Relaxed structures from a DFT study of these cases:
- HfCl4 adsorbed on a full inhibitor layer of butanethiol (bound by BuSH → C4H9S* + ½ H2; 6.1 per nm²) on bare Co(0001)
- the reaction [C4H9S]* + HfCl4 → Cl* + [C4H9S]HfCl3 at a full inhibitor layer of butanethiol (bound by BuSH → C4H9S* + ½ H2; 6.1 per nm²) on bare Co(0001)
- the reaction HfCl4 → HfCl3* + Cl* at a full inhibitor layer of butanethiol (bound by BuSH → C4H9S* + ½ H2; 6.1 per nm²) on bare Co(0001)
- HfCl4 adsorbed on a full inhibitor layer of butanethiol (bound by BuSH → C4H9S* + ½ H2; 6.1 per nm²), less one molecule per cell, on bare Co(0001)
- the reaction [C4H9S]* + HfCl4 → Cl* + [C4H9S]HfCl3 at a full inhibitor layer of butanethiol (bound by BuSH → C4H9S* + ½ H2; 6.1 per nm²), less one molecule per cell, on bare Co(0001)
- the reaction HfCl4 → HfCl3* + Cl* at a full inhibitor layer of butanethiol (bound by BuSH → C4H9S* + ½ H2; 6.1 per nm²), less one molecule per cell, on bare Co(0001)

They can include metastable forms and reference structures, such as a clean host or a free molecule. Learned potentials proposed many of the starting structures, and made any amorphous part.

A slab (C36Cl4Co112H81HfS9, net moment 200.5 μB), relaxed in r2SCAN+rVV10 with the first 56 atoms held:
243
Lattice="13.0347 0 0 -6.5174 11.2884 0 0 0 35" pbc="T T F"
Co 3.724 0.537 6
Co 10.242 0.537 6
Co -0.466 1.344 6
Co 6.052 1.344 6
Co 1.862 2.15 6
Co 8.38 2.15 6
Co 4.19 2.957 6
Co 10.707 2.957 6
Co 0 3.763 6
Co 6.517 3.763 6
Co 2.328 4.569 6
Co 8.845 4.569 6
Co -1.862 5.375 6
Co 4.655 5.375 6
Co 0.465 6.182 6
Co 6.983 6.182 6
Co -3.724 6.988 6
Co 2.793 6.988 6
Co -1.397 7.794 6
Co 5.121 7.794 6
Co 0.931 8.601 6
Co 7.448 8.601 6
Co -3.259 9.407 6
Co 3.259 9.407 6
Co -0.931 10.213 6
Co 5.586 10.213 6
Co -5.121 11.02 6
Co 1.397 11.02 6
Co 5.121 0.269 8.001
Co 11.638 0.269 8.001
Co 0.931 1.075 8.001
Co 7.448 1.075 8.001
Co 3.259 1.881 8.001
Co 9.776 1.881 8.001
Co -0.931 2.688 8.001
Co 5.586 2.688 8.001
Co 1.397 3.494 8.001
Co 7.914 3.494 8.001
Co 3.724 4.3 8.001
Co 10.242 4.3 8.001
Co -0.465 5.107 8.001
Co 6.052 5.107 8.001
Co 1.862 5.913 8.001
Co 8.38 5.913 8.001
Co -2.328 6.719 8.001
Co 4.19 6.719 8.001
Co 0 7.526 8.001
Co 6.517 7.526 8.001
Co -4.19 8.332 8.001
Co 2.328 8.332 8.001
Co -1.862 9.138 8.001
Co 4.655 9.138 8.001
Co 0.466 9.945 8.001
Co 6.983 9.945 8.001
Co -3.724 10.751 8.001
Co 2.793 10.751 8.001
Co 10.731 2.951 10.046
Co 6.534 3.768 10.046
Co 8.839 4.585 10.045
Co 5.122 7.802 10.042
Co 3.735 0.548 10.088
Co 10.254 0.53 10.064
Co -0.454 1.341 10.091
Co 6.063 1.35 10.051
Co 1.88 2.152 10.065
Co 8.409 2.167 10.063
Co 4.195 2.976 10.07
Co 0.003 3.774 10.057
Co 2.328 4.577 10.076
Co -1.866 5.388 10.075
Co 4.664 5.384 10.058
Co 0.468 6.192 10.064
Co 6.985 6.199 10.074
Co -3.723 7.003 10.055
Co 2.784 6.999 10.069
Co -1.405 7.809 10.076
Co 0.917 8.602 10.066
Co 7.447 8.607 10.069
Co -3.257 9.402 10.07
Co 3.258 9.411 10.074
Co -0.93 10.231 10.066
Co 5.601 10.204 10.069
Co -5.112 11.024 10.066
Co 1.413 11.016 10.06
Co 7.471 1.083 11.932
Co 10.221 4.291 11.939
Co 5.176 0.291 12.033
Co 11.616 0.257 12.031
Co 1.002 1.074 12.022
Co 3.288 1.918 12.044
Co 9.835 1.883 12.025
Co -0.931 2.697 12.022
Co 5.607 2.684 11.989
Co 1.382 3.475 12.006
Co 7.938 3.498 12.033
Co 3.738 4.32 12.011
Co -0.439 5.11 12.003
Co 6.063 5.058 11.974
Co 1.845 5.923 12.03
Co 8.4 5.933 12.015
Co -2.37 6.733 12.017
Co 4.168 6.722 11.995
Co -0.061 7.509 12.042
Co 6.493 7.532 12.018
Co -4.233 8.349 12.026
Co 2.284 8.327 11.992
Co 4.619 9.097 12.003
Co -1.812 9.214 12.035
Co 0.478 9.927 12.02
Co 7.014 9.99 12.027
Co -3.71 10.76 12.008
Co 2.785 10.767 12.042
S 4.677 1.682 13.802
S 0.415 2.357 13.775
S 3.185 5.73 13.79
S 7.051 6.244 13.766
S -1.094 6.305 13.791
S -3.219 9.251 13.822
S 1.773 9.863 13.836
S 5.646 9.859 13.81
S 8.84 2.579 13.876
H 10.845 3.55 14.847
H 2.973 0.125 14.908
H 5 3.78 14.948
H 3.122 7.786 15.04
H 4.026 11.187 15.01
H 7.552 0.509 15.065
H 12.179 0.584 15.145
H 6.433 2.74 15.066
H 2.2 3.32 15.076
C 9.787 3.576 15.122
H 0.741 4.329 15.099
H 9.436 4.61 15.058
H -0.734 8.301 15.084
H -4.937 10.327 15.099
C -3.847 10.391 15.147
H -0.188 10.508 15.1
C 5.344 2.764 15.158
C 1.116 3.307 15.204
C 3.629 6.833 15.215
H 4.708 7 15.151
H 8.799 6.977 15.238
H 0.651 7.187 15.203
C -0.44 7.26 15.236
C 0.876 10.726 15.221
C 5.077 10.951 15.195
C 7.711 6.961 15.339
H 7.348 7.992 15.367
H 1.066 1.628 16.538
H 9.92 1.932 16.488
C 4.865 2.246 16.499
H 3.771 2.296 16.538
H -0.404 2.587 16.532
C 0.69 2.658 16.507
C 9.527 2.956 16.484
H 7.639 5.143 16.487
H 2.135 5.981 16.498
H 6.158 6.072 16.527
C 3.213 6.177 16.517
C 7.249 6.166 16.543
H -2.124 6.747 16.458
C -1.03 6.679 16.509
H 4.659 9.312 16.52
H 6.328 9.837 16.537
C -3.289 9.931 16.483
H -2.195 10.019 16.463
C 5.294 10.204 16.503
H 5.129 1.188 16.599
H 8.443 2.859 16.623
H 3.69 5.193 16.594
H -0.798 5.609 16.559
H -3.505 8.865 16.622
H 1.292 9.174 16.639
C 1.422 10.257 16.554
H 2.502 10.439 16.585
H 2.932 0.484 17.564
H 6.548 2.976 17.628
H -1.844 3.815 17.557
H 5.205 4.09 17.564
H 9.724 4.761 17.638
H 10.512 0.12 17.728
H 7.419 0.739 17.664
H 12.172 0.665 17.7
C 5.455 3.029 17.668
C 1.178 3.422 17.734
H 2.264 3.551 17.671
C 10.103 3.734 17.66
H 0.761 4.435 17.718
C 3.558 7.009 17.748
H 4.632 7.228 17.749
H 3.054 7.981 17.683
H -0.793 8.435 17.728
H -4.936 10.663 17.659
C -3.841 10.713 17.671
H -0.328 10.779 17.687
C 0.755 10.943 17.742
C 5.031 11.056 17.74
H 0.566 7.33 17.793
C -0.53 7.372 17.771
C 7.683 6.818 17.854
H 8.776 6.91 17.865
H 7.293 7.843 17.891
C 4.966 2.517 19.013
C 0.815 2.735 19.044
C 9.758 3.08 18.992
H 7.58 5.011 19.049
C 3.173 6.316 19.049
C -1.09 6.754 19.045
C -3.316 10.185 18.999
H -2.224 10.25 19.043
C 5.301 10.304 19.037
H 1.236 1.727 19.09
H 10.196 2.08 19.064
H 3.877 2.572 19.098
H 8.676 2.965 19.101
H 3.675 5.348 19.144
H -0.814 5.699 19.127
H 6.125 6.001 19.125
C 7.216 6.041 19.078
H 2.097 6.13 19.095
H -2.182 6.808 19.062
H -3.586 9.134 19.135
H 4.684 9.404 19.108
H 6.348 9.992 19.098
C 1.278 10.445 19.083
H 5.26 1.476 19.176
H -0.269 2.645 19.155
H 1.142 9.363 19.176
H 2.345 10.653 19.194
H 5.393 3.124 19.82
H 10.116 3.666 19.841
H -3.715 10.747 19.846
H 1.192 3.293 19.905
H 3.445 6.917 19.92
H -0.719 7.268 19.935
H 0.76 10.92 19.917
H 5.091 10.924 19.912
H 7.571 6.494 20.005
Cl 7.436 1.973 21.83
Cl 3.646 1.492 22.097
Cl 5.146 4.991 22.089
Hf 5.458 2.788 22.692
Cl 5.626 2.716 24.983

A slab (C36Cl4Co112H81HfS9, net moment 200.5 μB), relaxed in r2SCAN+rVV10 with the first 56 atoms held:
243
Lattice="13.0347 0 0 -6.5174 11.2884 0 0 0 35" pbc="T T F"
Co 3.724 0.537 6
Co 10.242 0.537 6
Co -0.466 1.344 6
Co 6.052 1.344 6
Co 1.862 2.15 6
Co 8.38 2.15 6
Co 4.19 2.957 6
Co 10.707 2.957 6
Co 0 3.763 6
Co 6.517 3.763 6
Co 2.328 4.569 6
Co 8.845 4.569 6
Co -1.862 5.375 6
Co 4.655 5.375 6
Co 0.465 6.182 6
Co 6.983 6.182 6
Co -3.724 6.988 6
Co 2.793 6.988 6
Co -1.397 7.794 6
Co 5.121 7.794 6
Co 0.931 8.601 6
Co 7.448 8.601 6
Co -3.259 9.407 6
Co 3.259 9.407 6
Co -0.931 10.213 6
Co 5.586 10.213 6
Co -5.121 11.02 6
Co 1.397 11.02 6
Co 5.121 0.269 8.001
Co 11.638 0.269 8.001
Co 0.931 1.075 8.001
Co 7.448 1.075 8.001
Co 3.259 1.881 8.001
Co 9.776 1.881 8.001
Co -0.931 2.688 8.001
Co 5.586 2.688 8.001
Co 1.397 3.494 8.001
Co 7.914 3.494 8.001
Co 3.724 4.3 8.001
Co 10.242 4.3 8.001
Co -0.465 5.107 8.001
Co 6.052 5.107 8.001
Co 1.862 5.913 8.001
Co 8.38 5.913 8.001
Co -2.328 6.719 8.001
Co 4.19 6.719 8.001
Co 0 7.526 8.001
Co 6.517 7.526 8.001
Co -4.19 8.332 8.001
Co 2.328 8.332 8.001
Co -1.862 9.138 8.001
Co 4.655 9.138 8.001
Co 0.466 9.945 8.001
Co 6.983 9.945 8.001
Co -3.724 10.751 8.001
Co 2.793 10.751 8.001
Co 10.73 2.951 10.048
Co 6.532 3.767 10.044
Co 8.84 4.583 10.047
Co 5.123 7.8 10.043
Co 3.734 0.547 10.088
Co 10.253 0.531 10.065
Co -0.455 1.341 10.093
Co 6.062 1.349 10.052
Co 1.878 2.15 10.064
Co 8.408 2.166 10.065
Co 4.194 2.974 10.07
Co 0.002 3.772 10.059
Co 2.328 4.575 10.074
Co -1.868 5.386 10.075
Co 4.663 5.382 10.056
Co 0.468 6.19 10.062
Co 6.986 6.197 10.076
Co -3.724 7.002 10.055
Co 2.785 6.998 10.065
Co -1.406 7.808 10.077
Co 0.917 8.601 10.06
Co 7.447 8.606 10.072
Co -3.258 9.402 10.07
Co 3.259 9.412 10.072
Co -0.929 10.231 10.063
Co 5.601 10.202 10.069
Co -5.114 11.024 10.067
Co 1.413 11.015 10.061
Co 7.47 1.079 11.933
Co 10.216 4.285 11.948
Co 5.175 0.291 12.032
Co 11.615 0.254 12.029
Co 1.001 1.074 12.023
Co 3.287 1.917 12.042
Co 9.836 1.882 12.026
Co -0.93 2.699 12.026
Co 5.609 2.684 11.991
Co 1.383 3.475 12.004
Co 7.933 3.496 12.031
Co 3.738 4.318 12.009
Co -0.441 5.108 12.001
Co 6.062 5.061 11.972
Co 1.848 5.922 12.025
Co 8.407 5.935 12.017
Co -2.368 6.734 12.016
Co 4.169 6.718 11.994
Co -0.057 7.509 12.034
Co 6.493 7.53 12.021
Co -4.233 8.346 12.028
Co 2.288 8.325 11.981
Co 4.617 9.095 12.002
Co -1.81 9.214 12.03
Co 0.478 9.92 12.021
Co 7.011 9.987 12.027
Co -3.711 10.758 12.007
Co 2.785 10.767 12.044
S 4.668 1.675 13.803
S 0.419 2.366 13.775
S 3.185 5.733 13.788
S 7.06 6.241 13.766
S -1.074 6.338 13.779
S -3.227 9.278 13.815
S 1.767 9.883 13.842
S 5.645 9.862 13.807
S 8.86 2.607 13.877
H 2.929 0.137 14.913
H 10.857 3.593 14.859
H 5.012 3.783 14.929
H 3.114 7.796 15.028
H 4.07 11.254 15.007
H 7.585 0.554 15.058
H 6.429 2.725 15.069
H 2.19 3.353 15.077
C 9.798 3.604 15.132
H 0.717 4.34 15.102
H 9.434 4.634 15.075
H 4.7 7.014 15.148
H -0.742 8.321 15.095
H -4.953 10.305 15.118
H -0.182 10.578 15.097
H 12.254 0.561 15.17
C 5.34 2.764 15.152
C 1.106 3.323 15.206
C 3.622 6.845 15.209
H 8.79 7.014 15.237
H 0.656 7.224 15.205
C -0.435 7.283 15.239
C -3.864 10.396 15.155
C 0.887 10.775 15.217
C 5.105 10.959 15.202
C 7.702 6.98 15.337
H 7.322 8.005 15.357
H 1.088 1.645 16.538
H 9.953 1.955 16.489
H 3.753 2.346 16.536
C 4.846 2.271 16.498
H -0.398 2.577 16.539
C 0.694 2.668 16.51
C 9.544 2.972 16.489
H 7.643 5.165 16.49
H 2.127 5.991 16.492
H 6.158 6.088 16.533
C 3.204 6.195 16.513
C 7.249 6.186 16.546
H -2.113 6.733 16.452
C -1.018 6.685 16.506
H 4.565 9.345 16.512
H 6.268 9.745 16.538
C -3.287 9.948 16.486
H -2.197 10.079 16.467
C 5.264 10.187 16.503
H 5.085 1.208 16.607
H 8.461 2.858 16.626
H 3.689 5.215 16.6
H -0.766 5.619 16.551
H -3.463 8.875 16.621
H 1.293 9.219 16.635
C 1.421 10.304 16.555
H 2.5 10.489 16.599
H 2.872 0.482 17.578
H 6.547 2.987 17.603
H -1.844 3.862 17.564
H 5.216 4.115 17.552
H 10.577 0.201 17.725
H 12.278 0.604 17.712
H 7.391 0.779 17.661
C 5.455 3.052 17.657
C 1.175 3.438 17.736
H 2.259 3.58 17.674
C 10.106 3.755 17.67
H 0.745 4.446 17.721
H 9.703 4.773 17.654
C 3.537 7.04 17.739
H 4.606 7.28 17.737
H 3.015 8.001 17.669
H -0.817 8.441 17.727
H -4.964 10.62 17.655
C -3.871 10.704 17.676
H -0.34 10.804 17.682
C 0.74 10.982 17.739
C 5.063 11.05 17.744
C -0.537 7.383 17.773
H 0.558 7.359 17.804
C 7.684 6.844 17.853
H 8.776 6.936 17.864
H 7.294 7.869 17.885
C 4.979 2.55 19.012
C 0.818 2.748 19.047
C 9.78 3.089 19.001
C 3.167 6.346 19.044
H -2.194 6.781 19.039
C -1.101 6.755 19.04
C -3.342 10.185 19.007
C 5.259 10.274 19.04
H 1.255 1.746 19.096
H 10.243 2.101 19.072
H 3.891 2.605 19.105
H 8.701 2.948 19.114
H 7.603 5.054 19.079
H 3.691 5.391 19.145
H -0.801 5.707 19.129
H 6.127 6.019 19.122
H 2.095 6.136 19.091
C 7.218 6.078 19.085
H -3.58 9.126 19.135
H 4.552 9.443 19.115
H 6.267 9.855 19.098
H -2.254 10.286 19.066
C 1.27 10.492 19.08
H 5.275 1.51 19.179
H -0.265 2.639 19.153
H 1.161 9.408 19.172
H 2.332 10.728 19.192
H 5.414 3.161 19.811
H 10.127 3.685 19.849
H 1.183 3.313 19.907
H 3.426 6.958 19.912
H -0.757 7.279 19.934
H -3.77 10.731 19.851
H 5.116 10.914 19.914
H 0.74 10.954 19.916
H 7.555 6.555 20.007
Cl 7.489 2.17 21.856
Cl 3.756 1.414 22.126
Cl 4.988 5.014 22.103
Hf 5.462 2.845 22.723
Cl 5.64 2.795 25.014

A slab (C36Co112H81S9, net moment 200.5 μB), relaxed in r2SCAN+rVV10 with the first 56 atoms held:
238
Lattice="13.0347 0 0 -6.5174 11.2884 0 0 0 27.5" pbc="T T F"
Co 3.724 0.537 6
Co 10.242 0.537 6
Co -0.466 1.344 6
Co 6.052 1.344 6
Co 1.862 2.15 6
Co 8.38 2.15 6
Co 4.19 2.957 6
Co 10.707 2.957 6
Co 0 3.763 6
Co 6.517 3.763 6
Co 2.328 4.569 6
Co 8.845 4.569 6
Co -1.862 5.375 6
Co 4.655 5.375 6
Co 0.465 6.182 6
Co 6.983 6.182 6
Co -3.724 6.988 6
Co 2.793 6.988 6
Co -1.397 7.794 6
Co 5.121 7.794 6
Co 0.931 8.601 6
Co 7.448 8.601 6
Co -3.259 9.407 6
Co 3.259 9.407 6
Co -0.931 10.213 6
Co 5.586 10.213 6
Co -5.121 11.02 6
Co 1.397 11.02 6
Co 5.121 0.269 8.001
Co 11.638 0.269 8.001
Co 0.931 1.075 8.001
Co 7.448 1.075 8.001
Co 3.259 1.881 8.001
Co 9.776 1.881 8.001
Co -0.931 2.688 8.001
Co 5.586 2.688 8.001
Co 1.397 3.494 8.001
Co 7.914 3.494 8.001
Co 3.724 4.3 8.001
Co 10.242 4.3 8.001
Co -0.465 5.107 8.001
Co 6.052 5.107 8.001
Co 1.862 5.913 8.001
Co 8.38 5.913 8.001
Co -2.328 6.719 8.001
Co 4.19 6.719 8.001
Co 0 7.526 8.001
Co 6.517 7.526 8.001
Co -4.19 8.332 8.001
Co 2.328 8.332 8.001
Co -1.862 9.138 8.001
Co 4.655 9.138 8.001
Co 0.466 9.945 8.001
Co 6.983 9.945 8.001
Co -3.724 10.751 8.001
Co 2.793 10.751 8.001
Co 10.73 2.951 10.049
Co 6.532 3.767 10.045
Co 8.839 4.583 10.047
Co 5.123 7.8 10.043
Co 3.734 0.547 10.089
Co 10.253 0.532 10.066
Co -0.456 1.341 10.093
Co 6.062 1.349 10.053
Co 1.879 2.15 10.064
Co 8.407 2.166 10.065
Co 4.194 2.974 10.072
Co 0.001 3.771 10.058
Co 2.328 4.575 10.075
Co -1.868 5.387 10.075
Co 4.663 5.382 10.057
Co 0.469 6.19 10.062
Co 6.986 6.197 10.075
Co -3.725 7.002 10.055
Co 2.785 6.998 10.066
Co -1.406 7.808 10.077
Co 0.916 8.6 10.061
Co 7.446 8.606 10.071
Co -3.258 9.402 10.07
Co 3.258 9.412 10.072
Co -0.929 10.232 10.064
Co 5.6 10.202 10.068
Co -5.114 11.024 10.067
Co 1.413 11.015 10.061
Co 7.469 1.079 11.934
Co 10.217 4.287 11.946
Co 5.173 0.292 12.034
Co 11.614 0.255 12.03
Co 1.001 1.073 12.022
Co 3.288 1.916 12.046
Co 9.834 1.883 12.027
Co -0.931 2.698 12.025
Co 5.609 2.685 11.992
Co 1.382 3.474 12.003
Co 7.934 3.497 12.032
Co 3.737 4.318 12.011
Co -0.441 5.107 12
Co 6.062 5.062 11.973
Co 1.848 5.921 12.025
Co 8.406 5.935 12.017
Co -2.369 6.735 12.016
Co 4.169 6.718 11.995
Co -0.059 7.507 12.036
Co 6.493 7.531 12.019
Co -4.233 8.347 12.028
Co 2.287 8.324 11.983
Co 4.617 9.095 12.001
Co -1.81 9.214 12.03
Co 0.478 9.921 12.02
Co 7.011 9.988 12.025
Co -3.71 10.757 12.008
Co 2.785 10.766 12.042
S 4.681 1.694 13.807
S 0.419 2.363 13.772
S 3.185 5.732 13.789
S 7.057 6.241 13.764
S -1.076 6.33 13.78
S -3.225 9.277 13.816
S 1.773 9.87 13.836
S 5.645 9.864 13.806
S 8.848 2.595 13.88
H 2.946 0.138 14.916
H 10.84 3.586 14.865
H 5.005 3.789 14.961
H 3.123 7.787 15.042
H 4.057 11.232 15.011
H 7.588 0.532 15.057
H 6.424 2.734 15.101
H 2.194 3.34 15.076
C 9.78 3.594 15.136
H 0.726 4.335 15.1
H 9.413 4.622 15.079
H -0.733 8.31 15.098
H -4.944 10.317 15.117
H -0.178 10.557 15.092
H 12.23 0.572 15.156
C 5.334 2.769 15.178
C 1.11 3.316 15.203
C 3.628 6.833 15.217
H 4.706 6.997 15.155
H 8.781 7.028 15.232
H 0.66 7.206 15.205
C -0.43 7.27 15.241
C -3.855 10.399 15.156
C 0.89 10.753 15.214
C 5.098 10.959 15.198
C 7.694 6.985 15.334
H 7.304 8.007 15.354
H -2.111 6.722 16.45
H 1.078 1.635 16.532
H 9.934 1.943 16.492
H 3.737 2.33 16.542
C 4.831 2.259 16.514
H -0.403 2.574 16.528
C 0.69 2.66 16.503
C 9.527 2.961 16.495
H 7.653 5.169 16.49
H -0.768 5.606 16.55
H 2.129 5.977 16.494
H 6.161 6.08 16.539
C 3.207 6.175 16.517
C 7.251 6.187 16.544
C -1.017 6.672 16.506
H 4.615 9.329 16.512
H 6.303 9.789 16.535
C -3.28 9.945 16.486
H -2.19 10.068 16.468
C 5.285 10.195 16.5
C 1.425 10.277 16.55
H 5.07 1.194 16.607
H 8.444 2.851 16.637
H 3.688 5.193 16.598
H -3.463 8.872 16.616
H 1.276 9.196 16.638
H 2.507 10.441 16.585
H -1.851 3.854 17.548
H 2.89 0.476 17.588
H 7.442 0.774 17.639
H 6.519 2.958 17.646
H 5.184 4.08 17.615
H 10.553 0.166 17.721
H 12.238 0.63 17.709
C 5.426 3.015 17.697
C 1.169 3.424 17.733
H 2.256 3.55 17.684
C 10.102 3.741 17.671
H 0.754 4.438 17.712
H 9.694 4.758 17.667
C 3.545 7.012 17.747
H 3.039 7.982 17.676
H -0.814 8.426 17.732
H -4.953 10.622 17.659
C -3.859 10.698 17.68
H -0.318 10.827 17.684
C 0.767 10.982 17.732
C 5.054 11.052 17.741
C 7.691 6.853 17.845
H 8.783 6.96 17.843
H 4.618 7.233 17.752
H 0.558 7.339 17.809
C -0.537 7.366 17.774
H 7.289 7.873 17.88
C 4.948 2.475 19.038
C 0.788 2.74 19.039
C 9.806 3.068 19.006
C 3.156 6.322 19.049
C -1.103 6.737 19.041
H -2.196 6.765 19.039
C -3.334 10.168 19.007
C 5.275 10.282 19.036
H 1.204 1.729 19.088
H 10.269 2.079 19.057
H 3.86 2.544 19.128
H -0.298 2.652 19.135
H 8.73 2.928 19.145
H 7.651 5.063 19.067
H -0.806 5.688 19.127
H 6.165 6.007 19.134
H 2.082 6.123 19.085
C 7.254 6.081 19.082
H -3.599 9.116 19.14
H 4.6 9.426 19.108
H 6.299 9.899 19.095
H -2.243 10.238 19.053
C 1.295 10.496 19.076
H 5.218 1.422 19.152
H 3.668 5.362 19.154
H 1.142 9.419 19.19
H 2.366 10.688 19.168
H 10.176 3.658 19.847
H 5.387 3.026 19.873
H 1.155 3.297 19.904
H 3.411 6.934 19.918
H -0.757 7.258 19.936
H -3.737 10.726 19.855
H 5.109 10.915 19.911
H 0.795 10.997 19.908
H 7.6 6.562 20

A slab (C36Co112H81S9, net moment 200.5 μB), relaxed in r2SCAN+rVV10 with the first 56 atoms held:
238
Lattice="13.0347 0 0 -6.5174 11.2884 0 0 0 27.5" pbc="T T F"
Co 3.724 0.537 6
Co 10.242 0.537 6
Co -0.466 1.344 6
Co 6.052 1.344 6
Co 1.862 2.15 6
Co 8.38 2.15 6
Co 4.19 2.957 6
Co 10.707 2.957 6
Co 0 3.763 6
Co 6.517 3.763 6
Co 2.328 4.569 6
Co 8.845 4.569 6
Co -1.862 5.375 6
Co 4.655 5.375 6
Co 0.465 6.182 6
Co 6.983 6.182 6
Co -3.724 6.988 6
Co 2.793 6.988 6
Co -1.397 7.794 6
Co 5.121 7.794 6
Co 0.931 8.601 6
Co 7.448 8.601 6
Co -3.259 9.407 6
Co 3.259 9.407 6
Co -0.931 10.213 6
Co 5.586 10.213 6
Co -5.121 11.02 6
Co 1.397 11.02 6
Co 5.121 0.269 8.001
Co 11.638 0.269 8.001
Co 0.931 1.075 8.001
Co 7.448 1.075 8.001
Co 3.259 1.881 8.001
Co 9.776 1.881 8.001
Co -0.931 2.688 8.001
Co 5.586 2.688 8.001
Co 1.397 3.494 8.001
Co 7.914 3.494 8.001
Co 3.724 4.3 8.001
Co 10.242 4.3 8.001
Co -0.465 5.107 8.001
Co 6.052 5.107 8.001
Co 1.862 5.913 8.001
Co 8.38 5.913 8.001
Co -2.328 6.719 8.001
Co 4.19 6.719 8.001
Co 0 7.526 8.001
Co 6.517 7.526 8.001
Co -4.19 8.332 8.001
Co 2.328 8.332 8.001
Co -1.862 9.138 8.001
Co 4.655 9.138 8.001
Co 0.466 9.945 8.001
Co 6.983 9.945 8.001
Co -3.724 10.751 8.001
Co 2.793 10.751 8.001
Co 10.247 0.537 10.04
Co 6.054 1.343 10.042
Co 8.396 2.165 10.044
Co 5.125 7.792 10.043
Co 3.728 0.536 10.097
Co -0.449 1.352 10.075
Co 1.884 2.15 10.073
Co 4.193 2.966 10.066
Co 10.731 2.966 10.064
Co 0.014 3.774 10.054
Co 6.535 3.77 10.053
Co 2.337 4.572 10.081
Co 8.854 4.581 10.081
Co -1.863 5.384 10.073
Co 4.672 5.376 10.069
Co 0.479 6.194 10.06
Co 6.977 6.197 10.07
Co -3.727 7.006 10.058
Co 2.796 6.997 10.074
Co -1.398 7.806 10.074
Co 0.924 8.595 10.067
Co 7.446 8.613 10.074
Co -3.258 9.401 10.079
Co 3.26 9.411 10.071
Co -0.932 10.224 10.061
Co 5.593 10.219 10.065
Co -5.112 11.021 10.066
Co 1.405 11.01 10.05
Co 7.472 1.072 11.914
Co 5.178 0.285 12.031
Co 11.61 0.314 11.993
Co 1.002 1.066 12.027
Co 9.792 1.897 11.992
Co -0.914 2.713 12.018
Co 5.607 2.678 11.976
Co 1.381 3.464 12.019
Co 7.907 3.457 12.022
Co 3.755 4.308 12.016
Co 10.246 4.303 12.031
Co 6.099 5.047 12.023
Co -0.421 5.109 11.984
Co 1.859 5.915 12.027
Co 8.396 5.944 12.007
Co -2.378 6.733 12.006
Co 4.176 6.699 12.008
Co 6.519 7.557 12.016
Co 2.297 8.328 12.001
Co -4.237 8.368 12.034
Co 4.647 9.059 11.978
Co -1.808 9.204 12.035
Co 0.483 9.921 12.01
Co 6.966 9.982 12.041
Co -3.732 10.752 12.041
Co 2.785 10.789 12.024
Co 3.288 1.903 12.052
Co -0.059 7.502 12.053
S 5.392 10.206 13.715
S 4.724 1.749 13.794
S 0.393 2.274 13.814
S 9.354 3.175 13.784
S 3.181 5.692 13.798
S -1.093 6.248 13.768
S 6.907 6.247 13.799
S -3.137 9.25 13.841
S 1.807 9.835 13.808
H 10.985 1.903 15.012
H 6.481 2.883 15.011
H 4.978 3.819 15.002
H 7.362 0.368 15.073
H 9.373 1.185 15.148
H 2.27 3.156 15.06
H 0.878 4.255 15.088
H 8.744 5.328 15.071
H 4.736 6.94 15.145
H 8.772 7.103 15.056
H 3.146 7.735 15.071
H -0.208 10.24 15.092
H -4.048 11.151 15.082
C 9.931 2.123 15.203
C 5.399 2.823 15.163
C 1.188 3.214 15.201
C 8.133 6.226 15.191
C 3.657 6.78 15.225
H 0.7 7.044 15.171
C -0.389 7.109 15.247
H -0.691 8.156 15.168
H 6.854 9.048 15.212
C 0.826 10.571 15.209
H -2.304 11.006 15.22
C 6.329 10.004 15.281
C -3.236 10.442 15.257
H -5.976 10.816 15.298
H 4.63 9.303 16.395
H 4.867 11.042 16.448
H 5.389 1.194 16.547
C 5.026 2.225 16.504
C 0.738 2.614 16.521
C 9.705 2.862 16.508
H 10.322 3.769 16.518
H -0.686 5.385 16.493
H 6.704 5.378 16.547
H 2.201 5.899 16.533
C 3.276 6.107 16.529
C 7.382 6.237 16.51
H -2.033 6.506 16.481
C -0.938 6.453 16.502
C 1.428 10.133 16.53
C 5.394 10.082 16.474
H 1.031 1.557 16.557
H 3.933 2.165 16.584
H -0.358 2.63 16.566
H 8.663 3.202 16.553
H 3.768 5.129 16.586
H 6.747 7.13 16.557
H -2.576 8.94 16.637
H 1.417 9.039 16.579
H -4.318 9.131 16.579
C -3.376 9.688 16.566
H 2.484 10.427 16.563
H 6.682 3.018 17.625
H 5.267 4.044 17.635
H 2.423 0.091 17.689
H 7.237 0.51 17.695
H 9.444 1.079 17.679
H 11.067 1.723 17.729
C 10.011 2.014 17.738
C 5.588 2.998 17.693
C 1.299 3.343 17.738
H 2.392 3.376 17.678
H 0.969 4.387 17.712
H 8.974 5.35 17.656
C 8.304 6.211 17.727
H -4.089 7.099 17.715
H 4.713 7.185 17.713
H 3.111 7.892 17.716
H -0.364 10.422 17.679
C 0.694 10.703 17.738
H -2.367 11.172 17.748
C 3.646 6.937 17.754
C -0.419 7.093 17.784
H 0.677 7.051 17.794
H -0.678 8.158 17.786
H 6.671 8.981 17.805
C 6.155 9.948 17.789
C -3.309 10.62 17.773
H -6.094 10.71 17.82
C 5.162 2.407 19.031
C 9.683 2.733 19.04
C 7.531 6.152 19.038
C -0.972 6.425 19.036
H 4.508 9.305 19.049
C 5.279 10.078 19.027
H 5.514 1.378 19.139
H 1.21 1.668 19.118
H 4.072 2.391 19.122
H -0.22 2.697 19.148
C 0.87 2.705 19.052
H 8.621 2.989 19.088
H 10.249 3.666 19.128
H 6.922 5.246 19.09
H 3.89 5.284 19.14
H -0.69 5.369 19.075
H 2.275 5.987 19.149
C 3.339 6.226 19.066
H -2.064 6.473 19.053
H 6.853 7.005 19.139
H 1.255 9.136 19.13
C -3.43 9.886 19.101
C 1.279 10.227 19.061
H 4.777 11.048 19.051
H -2.628 9.15 19.213
H -4.38 9.35 19.176
H 2.321 10.539 19.164
H 9.916 2.117 19.912
H 5.558 2.984 19.87
H 1.276 3.245 19.911
H 8.2 6.156 19.902
H 3.611 6.839 19.927
H -0.6 6.904 19.945
H 5.87 9.988 19.941
H -3.367 10.577 19.945
H 0.725 10.627 19.913
